Relaxed structures: Sc2CuS3Se

A uniaxial stress strained Sc2CuS3Se along [11-20]. Positive strain is tensile. Indices refer to the conventional cell of the ordered crystal (P-6m2). The atoms and the rest of the lattice relaxed, so that the only stress is the imposed one.

Sc2CuS3Se (P-6m2), -1.5% uniaxial strain along [11-20], spin-polarized, relaxed in PBE+D3(BJ) (VASP):
{"group": "Amm2", "cell": {"a": 12.061, "b": 3.691, "c": 6.538}, "sites": [["Cu", "2b", 0.5, 0, 0.3341], ["S", "2b", 0.5, 0, 0.0044], ["S", "4c", 0.2493, 0, 0.334], ["Sc", "4c", 0.1499, 0, 0.6646], ["Se", "2a", 0, 0, 0.9976]]}

Sc2CuS3Se (P-6m2), -0.75% uniaxial strain along [11-20], spin-polarized, relaxed in PBE+D3(BJ) (VASP):
{"group": "Amm2", "cell": {"a": 12.043, "b": 3.719, "c": 6.515}, "sites": [["Cu", "2b", 0.5, 0, 0.3339], ["S", "2b", 0.5, 0, 0.0024], ["S", "4c", 0.2491, 0, 0.3336], ["Sc", "4c", 0.1499, 0, 0.6656], ["Se", "2a", 0, 0, 0.9987]]}

Sc2CuS3Se (P-6m2), +0.75% uniaxial strain along [11-20], spin-polarized, relaxed in PBE+D3(BJ) (VASP):
{"group": "Amm2", "cell": {"a": 12.009, "b": 3.776, "c": 6.466}, "sites": [["Cu", "2b", 0.5, 0, 0.6673], ["S", "2b", 0.5, 0, 0.0026], ["S", "4c", 0.2488, 0, 0.6669], ["Sc", "4c", 0.1501, 0, 0.3321], ["Se", "2a", 0, 0, 0.9987]]}

Sc2CuS3Se (P-6m2), +1.5% uniaxial strain along [11-20], spin-polarized, relaxed in PBE+D3(BJ) (VASP):
{"group": "Amm2", "cell": {"a": 11.989, "b": 3.804, "c": 6.442}, "sites": [["Cu", "2b", 0.5, 0, 0.6694], ["S", "2b", 0.5, 0, 0.0066], ["S", "4c", 0.2487, 0, 0.6666], ["Sc", "4c", 0.1503, 0, 0.3304], ["Se", "2a", 0, 0, 0.9967]]}

Sc2CuS3Se (P-6m2), +1.5% uniaxial strain along [11-20], other dimensions held, spin-polarized, relaxed in PBE+D3(BJ) (VASP):
{"group": "Amm2", "cell": {"a": 12.026, "b": 3.804, "c": 6.491}, "sites": [["Cu", "2b", 0.5, 0, 0.6675], ["S", "2b", 0.5, 0, 0.0033], ["S", "4c", 0.2473, 0, 0.667], ["Sc", "4c", 0.1498, 0, 0.3318], ["Se", "2a", 0, 0, 0.9983]]}
